Relaxed point defects in CB5N4 (Pmma)

Each is one defect in a periodic cell, named by the atoms that it adds and removes. Nearby atoms may have rearranged, and its site needn't be the most stable one. Unless it was free, the lattice is the bulk crystal's, which may come from another functional.

Cu in place of one B atom (B119C24CuN96), relaxed in r2SCAN:
240
Lattice="5.067 -7.6377 0 0 -15.2754 0 0 -30.5508 -18.7204" pbc="T T T"
C 3.168 -48.371 -18.317
C 0.634 -45.825 -18.319
C 3.168 -45.825 -18.318
C 0.634 -43.28 -18.319
C 3.168 -43.28 -18.318
C 0.634 -40.734 -18.318
C 3.168 -40.734 -18.317
C 0.634 -38.187 -18.318
C 3.168 -38.187 -18.318
C 0.634 -35.643 -18.318
C 3.168 -35.643 -18.318
C 0.634 -33.096 -18.318
B 3.167 -47.097 -17.226
B 3.167 -44.553 -17.225
B 0.634 -42.008 -17.227
B 3.167 -42.008 -17.226
B 0.634 -39.459 -17.226
B 3.169 -39.459 -17.226
B 0.634 -36.915 -17.226
B 3.169 -36.915 -17.225
B 0.634 -34.371 -17.226
B 3.169 -34.37 -17.226
B 0.634 -31.822 -17.227
B 0.634 -29.277 -17.225
N 4.434 -47.096 -16.336
N 1.9 -44.553 -16.334
N 4.434 -44.553 -16.334
N 1.9 -42.008 -16.336
N 4.434 -42.009 -16.336
N 1.902 -39.458 -16.336
N 4.436 -39.46 -16.336
N 1.902 -36.915 -16.334
N 4.436 -36.915 -16.334
N 1.902 -34.371 -16.336
N 4.436 -34.37 -16.336
N 1.9 -31.822 -16.336
B 4.433 -45.824 -15.432
B 1.9 -43.28 -15.431
B 4.433 -43.282 -15.432
B 1.901 -40.733 -15.438
B 4.435 -40.735 -15.438
B 1.903 -38.186 -15.432
B 4.436 -38.187 -15.431
B 1.903 -35.644 -15.432
B 4.436 -35.643 -15.431
B 1.901 -33.097 -15.438
B 4.435 -33.095 -15.438
B 1.899 -30.55 -15.431
N 3.166 -43.281 -14.523
N 3.168 -40.734 -14.536
N 0.634 -38.185 -14.524
N 3.17 -38.186 -14.523
N 0.634 -35.645 -14.524
N 3.17 -35.643 -14.523
N 0.634 -33.102 -14.53
N 3.168 -33.096 -14.536
N 0.634 -30.552 -14.521
N 3.166 -30.549 -14.523
N 0.634 -28.003 -14.521
N 0.634 -25.453 -14.53
B 3.169 -42.002 -13.637
B 3.167 -39.465 -13.637
B 0.634 -36.915 -13.625
B 3.176 -36.915 -13.619
B 0.634 -34.374 -13.63
B 3.167 -34.364 -13.637
B 0.634 -31.833 -13.633
B 3.169 -31.828 -13.637
B 0.634 -29.277 -13.615
B 3.16 -29.277 -13.619
B 0.634 -26.722 -13.633
B 0.634 -24.181 -13.63
N 4.434 -42.015 -12.72
N 4.423 -39.483 -12.734
N 1.904 -36.915 -12.711
N 4.443 -36.915 -12.702
N 1.902 -34.377 -12.72
N 4.423 -34.347 -12.734
N 1.913 -31.845 -12.734
N 4.434 -31.815 -12.72
N 1.893 -29.277 -12.702
N 4.432 -29.277 -12.711
N 1.913 -26.709 -12.734
N 1.902 -24.177 -12.72
B 4.434 -40.751 -11.828
B 4.444 -38.219 -11.821
B 1.904 -35.645 -11.819
B 4.444 -35.611 -11.821
B 1.902 -33.113 -11.829
B 4.433 -33.079 -11.828
B 1.892 -30.581 -11.821
B 4.431 -30.547 -11.818
B 1.892 -27.973 -11.821
B 4.431 -28.008 -11.819
B 1.902 -25.441 -11.829
B 1.904 -22.909 -11.819
N 0.635 -30.741 -10.982
N 0.634 -27.814 -10.982
N 3.165 -35.635 -10.892
N 0.634 -33.156 -10.898
N 3.168 -33.096 -10.898
N 3.171 -30.557 -10.892
N 3.171 -27.997 -10.892
N 3.168 -25.458 -10.898
N 0.634 -25.398 -10.898
N 0.635 -22.9 -10.891
N 3.164 -22.92 -10.892
N 0.634 -20.379 -10.891
B 0.635 -31.886 -10.055
B 0.635 -26.668 -10.055
B 3.171 -34.367 -10.028
B 3.164 -31.825 -10.028
B 3.161 -29.277 -10.014
B 3.164 -26.729 -10.028
B 0.634 -24.158 -10.022
B 3.171 -24.188 -10.028
B 0.635 -21.64 -10.021
B 3.173 -21.64 -10.014
B 0.634 -19.121 -10.022
Cu 0.634 -29.277 -9.878
B 4.405 -34.358 -8.704
B 1.931 -31.834 -8.704
B 4.431 -31.821 -8.695
B 4.459 -29.277 -8.686
B 1.931 -26.72 -8.704
B 4.431 -26.734 -8.695
B 1.905 -24.183 -8.695
B 4.405 -24.197 -8.704
B 1.876 -21.64 -8.686
B 1.905 -19.096 -8.695
B 2.164 -29.277 -8.616
B 4.172 -21.64 -8.616
N 4.432 -33.096 -7.823
N 1.921 -30.553 -7.821
N 4.444 -30.555 -7.81
N 1.921 -28.002 -7.821
N 4.444 -28 -7.81
N 1.904 -25.458 -7.823
N 4.432 -25.459 -7.823
N 1.892 -22.917 -7.81
N 4.415 -22.915 -7.822
N 1.892 -20.362 -7.81
N 4.415 -20.364 -7.822
N 1.904 -17.821 -7.823
B 3.19 -30.56 -6.88
B 3.19 -27.995 -6.88
B 0.634 -25.462 -6.904
B 3.168 -25.458 -6.898
B 0.634 -22.919 -6.891
B 3.146 -22.922 -6.88
B 0.634 -20.361 -6.891
B 3.146 -20.357 -6.88
B 0.634 -17.817 -6.904
B 3.168 -17.821 -6.898
B 0.635 -15.264 -6.909
B 0.635 -12.74 -6.909
N 3.173 -29.277 -5.999
N 3.171 -26.728 -6
N 0.634 -24.192 -6.001
N 3.165 -24.189 -6
N 0.634 -21.64 -5.999
N 3.163 -21.64 -5.999
N 0.634 -19.087 -6.001
N 3.165 -19.09 -6
N 3.171 -16.551 -6
N 0.634 -16.541 -6.015
N 0.635 -14.002 -6.013
N 0.634 -11.463 -6.015
B 4.439 -29.277 -5.085
B 4.438 -26.727 -5.087
B 1.898 -24.19 -5.087
B 4.436 -24.183 -5.093
B 1.897 -21.64 -5.085
B 4.434 -21.64 -5.092
B 1.898 -19.089 -5.087
B 4.436 -19.096 -5.093
B 4.438 -16.552 -5.087
B 1.9 -16.546 -5.093
B 1.902 -14.002 -5.092
B 1.9 -11.458 -5.093
N 4.436 -28.003 -4.195
N 4.436 -25.455 -4.197
N 1.9 -22.914 -4.195
N 4.435 -22.912 -4.2
N 1.9 -20.365 -4.195
N 4.435 -20.367 -4.2
N 1.9 -17.818 -4.197
N 4.436 -17.824 -4.197
N 1.901 -15.274 -4.2
N 4.436 -15.277 -4.195
N 1.901 -12.73 -4.2
N 1.9 -10.186 -4.197
B 3.168 -22.913 -3.285
B 0.634 -20.365 -3.283
B 3.168 -20.366 -3.285
B 0.634 -17.819 -3.284
B 3.168 -17.821 -3.285
B 0.634 -15.274 -3.286
B 3.168 -15.275 -3.285
B 0.634 -12.73 -3.286
B 3.168 -12.729 -3.285
B 0.634 -10.185 -3.284
B 3.168 -10.183 -3.285
B 0.634 -7.638 -3.283
N 3.168 -21.64 -2.389
N 0.634 -19.092 -2.387
N 3.168 -19.094 -2.389
N 0.634 -16.547 -2.388
N 3.168 -16.548 -2.389
N 0.634 -14.002 -2.39
N 3.168 -14.002 -2.389
N 0.634 -11.457 -2.388
N 3.168 -11.456 -2.389
N 0.634 -8.911 -2.387
N 3.168 -8.91 -2.389
N 0.634 -6.364 -2.388
B 4.435 -24.185 -1.493
B 4.435 -21.64 -1.494
B 1.901 -19.093 -1.493
B 4.435 -19.094 -1.493
B 1.901 -16.547 -1.493
B 4.435 -16.548 -1.493
B 1.901 -14.002 -1.494
B 4.434 -14.002 -1.493
B 1.901 -11.456 -1.493
B 4.435 -11.456 -1.493
B 1.901 -8.91 -1.493
B 1.901 -6.364 -1.493
C 4.435 -20.367 -0.408
C 1.901 -17.821 -0.407
C 4.435 -17.821 -0.407
C 1.901 -15.274 -0.408
C 4.434 -15.274 -0.408
C 1.901 -12.729 -0.408
C 4.434 -12.729 -0.408
C 1.901 -10.183 -0.407
C 4.435 -10.183 -0.407
C 1.901 -7.637 -0.408
C 4.435 -7.637 -0.408
C 1.901 -5.092 -0.408

Cu in place of one C atom (B120C23CuN96), relaxed in r2SCAN:
240
Lattice="5.067 -7.6377 0 0 -15.2754 0 0 -30.5508 -18.7204" pbc="T T T"
C 3.17 -48.378 -18.309
C 3.19 -45.826 -18.318
C 0.634 -43.273 -18.309
C 3.169 -43.274 -18.31
C 0.634 -40.743 -18.308
C 3.166 -40.74 -18.309
C 0.634 -38.188 -18.296
C 3.146 -38.188 -18.318
C 0.634 -35.633 -18.309
C 3.166 -35.636 -18.31
C 0.634 -33.103 -18.309
Cu 0.635 -45.825 -18.231
B 3.181 -47.122 -17.254
B 3.181 -44.529 -17.254
B 3.155 -39.485 -17.254
B 3.155 -36.891 -17.254
B 0.634 -41.965 -17.215
B 3.168 -42.007 -17.234
B 0.634 -39.459 -17.242
B 0.634 -36.916 -17.242
B 0.634 -34.41 -17.215
B 3.168 -34.369 -17.234
B 0.634 -32.125 -17.088
B 0.634 -28.975 -17.088
N 4.431 -47.099 -16.336
N 4.43 -44.552 -16.336
N 1.902 -44.533 -16.327
N 1.905 -41.994 -16.319
N 4.431 -42.019 -16.319
N 1.905 -39.461 -16.336
N 4.433 -39.48 -16.327
N 1.905 -36.915 -16.336
N 4.433 -36.896 -16.327
N 1.905 -34.381 -16.319
N 4.431 -34.357 -16.319
N 1.902 -31.842 -16.327
B 4.432 -45.826 -15.44
B 4.434 -43.289 -15.426
B 1.913 -43.246 -15.399
B 4.423 -40.768 -15.4
B 1.902 -40.724 -15.426
B 1.904 -38.188 -15.44
B 4.444 -38.188 -15.423
B 1.902 -35.651 -15.426
B 4.423 -35.608 -15.399
B 1.913 -33.13 -15.4
B 4.434 -33.087 -15.426
B 1.892 -30.55 -15.423
N 3.17 -43.278 -14.507
N 3.166 -40.735 -14.507
N 0.634 -38.188 -14.524
N 3.175 -38.188 -14.524
N 0.634 -35.648 -14.514
N 3.166 -35.64 -14.507
N 0.634 -33.105 -14.507
N 3.17 -33.098 -14.507
N 0.634 -30.55 -14.519
N 3.161 -30.55 -14.525
N 0.634 -27.995 -14.507
N 0.634 -25.452 -14.514
B 3.168 -42.007 -13.604
B 3.17 -39.459 -13.614
B 0.634 -36.919 -13.619
B 3.17 -36.917 -13.614
B 0.634 -34.378 -13.608
B 3.168 -34.369 -13.604
B 0.634 -31.827 -13.61
B 3.166 -31.821 -13.614
B 0.634 -29.274 -13.61
B 3.166 -29.279 -13.614
B 0.634 -26.722 -13.608
B 0.634 -24.181 -13.619
N 4.435 -42.009 -12.701
N 4.436 -39.46 -12.705
N 1.902 -36.918 -12.708
N 4.436 -36.915 -12.705
N 1.901 -34.371 -12.701
N 4.435 -34.367 -12.701
N 1.9 -31.823 -12.705
N 4.434 -31.82 -12.708
N 1.9 -29.278 -12.705
N 4.434 -29.28 -12.708
N 1.901 -26.729 -12.701
N 1.902 -24.183 -12.708
B 4.435 -40.734 -11.803
B 4.435 -38.188 -11.805
B 1.902 -35.645 -11.805
B 4.435 -35.642 -11.803
B 1.901 -33.096 -11.803
B 4.434 -33.093 -11.805
B 1.9 -30.55 -11.805
B 4.434 -30.55 -11.807
B 1.901 -28.004 -11.803
B 4.434 -28.007 -11.805
B 1.902 -25.455 -11.805
B 1.902 -22.912 -11.807
N 3.168 -35.643 -10.888
N 0.634 -33.096 -10.888
N 3.168 -33.095 -10.888
N 0.634 -30.55 -10.888
N 3.167 -30.55 -10.889
N 0.634 -28.004 -10.888
N 3.168 -28.005 -10.888
N 0.634 -25.456 -10.889
N 3.168 -25.457 -10.888
N 0.634 -22.912 -10.89
N 3.169 -22.912 -10.889
N 0.634 -20.369 -10.889
B 3.168 -34.369 -10.014
B 0.634 -31.823 -10.014
B 3.167 -31.822 -10.015
B 0.634 -29.278 -10.014
B 3.167 -29.278 -10.015
B 0.634 -26.73 -10.014
B 3.168 -26.731 -10.014
B 0.634 -24.184 -10.015
B 3.168 -24.185 -10.014
B 0.634 -21.641 -10.015
B 3.168 -21.64 -10.015
B 0.634 -19.095 -10.014
B 4.434 -34.369 -8.702
B 1.901 -31.823 -8.702
B 4.434 -31.823 -8.702
B 1.901 -29.278 -8.702
B 4.434 -29.278 -8.702
B 1.901 -26.731 -8.702
B 4.434 -26.731 -8.702
B 1.902 -24.185 -8.702
B 4.435 -24.185 -8.702
B 1.902 -21.64 -8.702
B 4.435 -21.64 -8.702
B 1.901 -19.094 -8.702
N 4.434 -33.096 -7.832
N 1.901 -30.55 -7.83
N 4.434 -30.55 -7.831
N 1.901 -28.005 -7.832
N 4.434 -28.005 -7.832
N 1.901 -25.458 -7.832
N 4.435 -25.458 -7.832
N 1.902 -22.913 -7.831
N 4.435 -22.912 -7.83
N 1.901 -20.367 -7.832
N 4.435 -20.367 -7.832
N 1.901 -17.82 -7.832
B 3.167 -30.55 -6.909
B 3.168 -28.005 -6.911
B 0.634 -25.459 -6.912
B 3.168 -25.458 -6.911
B 0.634 -22.913 -6.911
B 3.168 -22.913 -6.909
B 0.634 -20.366 -6.912
B 3.168 -20.367 -6.911
B 0.634 -17.819 -6.911
B 3.168 -17.82 -6.911
B 0.634 -15.275 -6.909
B 0.634 -12.73 -6.911
N 3.167 -29.278 -6.014
N 3.168 -26.731 -6.017
N 0.634 -24.186 -6.016
N 3.168 -24.185 -6.014
N 0.634 -21.64 -6.016
N 3.168 -21.64 -6.014
N 0.634 -19.092 -6.018
N 3.168 -19.094 -6.017
N 0.634 -16.547 -6.013
N 3.167 -16.547 -6.014
N 0.634 -14.003 -6.013
N 0.634 -11.457 -6.018
B 4.435 -29.277 -5.105
B 4.436 -26.73 -5.107
B 1.9 -24.186 -5.105
B 4.435 -24.185 -5.1
B 1.9 -21.639 -5.105
B 4.435 -21.64 -5.1
B 1.9 -19.092 -5.107
B 4.436 -19.095 -5.107
B 1.901 -16.547 -5.1
B 4.435 -16.549 -5.105
B 1.901 -14.003 -5.1
B 1.9 -11.458 -5.107
N 4.437 -28.001 -4.211
N 4.435 -25.459 -4.206
N 1.899 -22.913 -4.206
N 4.435 -22.913 -4.198
N 1.899 -20.363 -4.211
N 4.435 -20.366 -4.206
N 1.901 -17.821 -4.206
N 4.437 -17.824 -4.211
N 1.901 -15.275 -4.198
N 4.436 -15.275 -4.206
N 1.901 -12.728 -4.206
N 1.899 -10.186 -4.211
B 3.163 -22.913 -3.295
B 0.634 -20.364 -3.3
B 3.164 -20.36 -3.302
B 0.634 -17.821 -3.293
B 3.172 -17.828 -3.302
B 0.634 -15.275 -3.279
B 3.173 -15.275 -3.295
B 0.634 -12.728 -3.293
B 3.172 -12.722 -3.302
B 0.634 -10.185 -3.3
B 3.164 -10.19 -3.302
B 0.634 -7.637 -3.294
N 3.151 -21.626 -2.403
N 0.634 -19.097 -2.391
N 3.168 -19.094 -2.395
N 0.634 -16.556 -2.382
N 3.185 -16.561 -2.403
N 0.634 -13.994 -2.382
N 3.185 -13.989 -2.403
N 0.634 -11.453 -2.391
N 3.168 -11.456 -2.395
N 0.634 -8.917 -2.397
N 3.151 -8.924 -2.403
N 0.634 -6.357 -2.397
B 4.416 -24.224 -1.495
B 4.416 -21.601 -1.495
B 1.901 -19.102 -1.497
B 4.435 -19.085 -1.497
B 1.92 -16.586 -1.495
B 4.446 -16.558 -1.495
B 1.92 -13.963 -1.495
B 4.446 -13.992 -1.495
B 4.435 -11.465 -1.497
B 1.901 -11.448 -1.497
B 1.89 -8.921 -1.495
B 1.89 -6.354 -1.495
C 2.123 -15.275 -0.584
C 4.212 -7.637 -0.584
C 4.423 -20.34 -0.408
C 1.912 -17.848 -0.408
C 4.438 -17.825 -0.403
C 4.473 -15.275 -0.425
C 1.912 -12.702 -0.408
C 4.438 -12.725 -0.403
C 1.898 -10.187 -0.403
C 4.423 -10.21 -0.408
C 1.862 -7.637 -0.425
C 1.898 -5.087 -0.403

Cu in place of one N atom (B120C24CuN95), relaxed in r2SCAN:
240
Lattice="5.067 -7.6377 0 0 -15.2754 0 0 -30.5508 -18.7204" pbc="T T T"
C 3.168 -48.372 -18.321
C 0.633 -45.841 -18.305
C 3.197 -45.84 -18.298
C 0.633 -43.264 -18.305
C 3.197 -43.265 -18.298
C 0.634 -40.731 -18.324
C 3.168 -40.734 -18.321
C 0.637 -38.201 -18.298
C 3.145 -38.203 -18.299
C 0.637 -35.629 -18.298
C 3.145 -35.627 -18.299
C 0.634 -33.099 -18.324
B 3.169 -47.118 -17.22
B 3.18 -44.553 -17.228
B 0.634 -42.005 -17.226
B 3.169 -41.988 -17.22
B 0.635 -39.465 -17.221
B 3.167 -39.474 -17.22
B 0.636 -36.915 -17.228
B 3.16 -36.915 -17.229
B 0.635 -34.365 -17.221
B 3.167 -34.356 -17.22
B 0.634 -31.825 -17.226
B 0.634 -29.277 -17.239
N 4.435 -47.103 -16.327
N 1.903 -44.553 -16.339
N 4.438 -44.553 -16.329
N 1.902 -42.004 -16.332
N 4.435 -42.002 -16.327
N 1.901 -39.466 -16.327
N 4.434 -39.464 -16.331
N 1.9 -36.915 -16.329
N 4.434 -36.915 -16.339
N 1.901 -34.364 -16.327
N 4.434 -34.366 -16.331
N 1.902 -31.826 -16.332
B 4.435 -45.826 -15.429
B 1.902 -43.281 -15.433
B 4.435 -43.279 -15.429
B 1.901 -40.734 -15.425
B 4.435 -40.733 -15.425
B 1.901 -38.188 -15.429
B 4.434 -38.187 -15.432
B 1.901 -35.642 -15.429
B 4.434 -35.643 -15.432
B 1.901 -33.096 -15.425
B 4.435 -33.097 -15.425
B 1.902 -30.549 -15.433
N 3.167 -43.28 -14.52
N 3.168 -40.734 -14.516
N 0.634 -38.189 -14.518
N 3.169 -38.188 -14.52
N 0.634 -35.641 -14.518
N 3.169 -35.642 -14.52
N 0.634 -33.095 -14.516
N 3.168 -33.096 -14.516
N 3.167 -30.55 -14.52
N 0.635 -30.549 -14.522
N 0.635 -28.005 -14.522
N 0.634 -25.46 -14.516
B 3.168 -42.007 -13.621
B 3.168 -39.46 -13.621
B 0.634 -36.915 -13.622
B 3.168 -36.915 -13.623
B 0.634 -34.369 -13.62
B 3.168 -34.37 -13.621
B 0.634 -31.822 -13.621
B 3.168 -31.823 -13.621
B 0.634 -29.277 -13.624
B 3.167 -29.277 -13.623
B 0.634 -26.733 -13.621
B 0.634 -24.185 -13.62
N 4.434 -42.007 -12.709
N 4.435 -39.46 -12.71
N 1.901 -36.915 -12.71
N 4.435 -36.915 -12.711
N 1.901 -34.369 -12.709
N 4.435 -34.37 -12.71
N 1.901 -31.822 -12.71
N 4.434 -31.823 -12.709
N 1.901 -29.277 -12.711
N 4.434 -29.277 -12.71
N 1.901 -26.732 -12.71
N 1.901 -24.185 -12.709
B 4.434 -40.734 -11.815
B 4.434 -38.187 -11.815
B 1.901 -35.642 -11.815
B 4.434 -35.643 -11.815
B 1.901 -33.096 -11.814
B 4.434 -33.096 -11.815
B 1.901 -30.55 -11.815
B 4.434 -30.55 -11.815
B 1.901 -28.005 -11.815
B 4.434 -28.005 -11.815
B 1.901 -25.458 -11.814
B 1.901 -22.912 -11.815
N 3.167 -35.642 -10.894
N 0.634 -33.096 -10.893
N 3.167 -33.096 -10.893
N 0.634 -30.55 -10.894
N 3.167 -30.55 -10.894
N 0.634 -28.005 -10.894
N 3.167 -28.005 -10.893
N 0.634 -25.458 -10.893
N 3.167 -25.458 -10.893
N 0.634 -22.912 -10.894
N 3.167 -22.912 -10.894
N 0.634 -20.367 -10.894
B 3.167 -34.37 -10.023
B 0.634 -31.823 -10.024
B 3.167 -31.823 -10.023
B 0.634 -29.277 -10.023
B 3.167 -29.277 -10.023
B 0.634 -26.732 -10.024
B 3.167 -26.732 -10.023
B 0.634 -24.185 -10.024
B 3.167 -24.185 -10.023
B 0.634 -21.64 -10.023
B 3.167 -21.64 -10.023
B 0.634 -19.094 -10.024
B 4.435 -34.37 -8.71
B 1.898 -31.823 -8.71
B 4.434 -31.822 -8.71
B 1.899 -29.277 -8.709
B 4.434 -29.277 -8.709
B 1.898 -26.732 -8.71
B 4.434 -26.733 -8.71
B 1.899 -24.184 -8.71
B 4.435 -24.185 -8.71
B 1.899 -21.64 -8.709
B 4.434 -21.64 -8.709
B 1.899 -19.095 -8.71
N 4.434 -33.096 -7.838
N 1.899 -30.55 -7.835
N 4.434 -30.549 -7.835
N 1.899 -28.005 -7.835
N 4.434 -28.005 -7.835
N 1.899 -25.458 -7.838
N 4.434 -25.459 -7.838
N 1.899 -22.912 -7.835
N 4.434 -22.912 -7.835
N 1.899 -20.367 -7.835
N 4.434 -20.367 -7.835
N 1.899 -17.821 -7.838
B 3.167 -30.55 -6.919
B 3.167 -28.005 -6.919
B 0.633 -25.455 -6.92
B 3.166 -25.459 -6.924
B 0.633 -22.911 -6.915
B 3.166 -22.912 -6.919
B 0.633 -20.368 -6.915
B 3.166 -20.367 -6.919
B 0.633 -17.824 -6.92
B 3.166 -17.821 -6.924
B 0.633 -15.276 -6.918
B 0.633 -12.728 -6.918
N 3.166 -29.277 -6.017
N 3.169 -26.729 -6.024
N 0.633 -24.183 -6.018
N 3.163 -24.188 -6.025
N 0.632 -21.64 -6.014
N 3.166 -21.64 -6.018
N 0.633 -19.096 -6.018
N 3.163 -19.091 -6.025
N 0.633 -16.551 -6.021
N 3.169 -16.55 -6.024
N 0.633 -14.002 -6.016
N 0.633 -11.453 -6.021
B 4.431 -29.277 -5.103
B 4.432 -26.734 -5.108
B 1.9 -24.183 -5.109
B 4.424 -24.2 -5.122
B 1.901 -21.64 -5.104
B 4.431 -21.64 -5.113
B 1.9 -19.096 -5.109
B 4.424 -19.08 -5.122
B 1.908 -16.562 -5.121
B 4.432 -16.545 -5.109
B 1.901 -14.002 -5.111
B 1.908 -11.442 -5.121
N 4.43 -28.006 -4.202
N 4.431 -25.463 -4.212
N 1.901 -22.912 -4.204
N 4.423 -22.922 -4.218
N 1.901 -20.367 -4.204
N 4.423 -20.357 -4.218
N 1.901 -17.826 -4.212
N 4.431 -17.816 -4.212
N 1.907 -15.283 -4.215
N 4.43 -15.274 -4.202
N 1.907 -12.72 -4.215
N 1.901 -10.178 -4.212
B 0.627 -15.388 -3.393
B 0.627 -12.615 -3.393
B 3.16 -22.926 -3.285
B 0.634 -20.364 -3.293
B 3.16 -20.353 -3.285
B 0.633 -17.842 -3.301
B 3.167 -17.821 -3.295
B 3.172 -15.291 -3.281
B 3.172 -12.713 -3.281
B 0.633 -10.162 -3.301
B 3.167 -10.182 -3.295
B 0.634 -7.639 -3.293
N 3.129 -21.64 -2.377
N 0.634 -19.1 -2.394
N 3.165 -19.09 -2.391
N 0.632 -16.572 -2.399
N 3.168 -16.553 -2.389
N 3.205 -14.002 -2.367
N 3.168 -11.451 -2.389
N 0.632 -11.432 -2.399
N 0.634 -8.903 -2.394
N 3.165 -8.913 -2.391
N 0.637 -6.364 -2.393
Cu 0.696 -14.002 -2.064
B 4.428 -24.211 -1.482
B 1.898 -19.093 -1.488
B 4.428 -19.068 -1.482
B 1.906 -16.576 -1.481
B 4.438 -16.55 -1.487
B 4.502 -14.002 -1.46
B 4.438 -11.453 -1.487
B 1.906 -11.428 -1.481
B 1.898 -8.91 -1.488
B 1.85 -6.364 -1.465
B 4.082 -21.64 -1.244
B 2.328 -14.002 -1.168
C 4.427 -20.326 -0.415
C 1.901 -17.834 -0.413
C 4.435 -17.81 -0.412
C 1.907 -15.323 -0.415
C 4.454 -15.284 -0.404
C 1.907 -12.681 -0.415
C 4.454 -12.72 -0.404
C 1.901 -10.17 -0.413
C 4.435 -10.193 -0.412
C 4.427 -7.678 -0.415
C 1.889 -7.644 -0.402
C 1.889 -5.085 -0.402
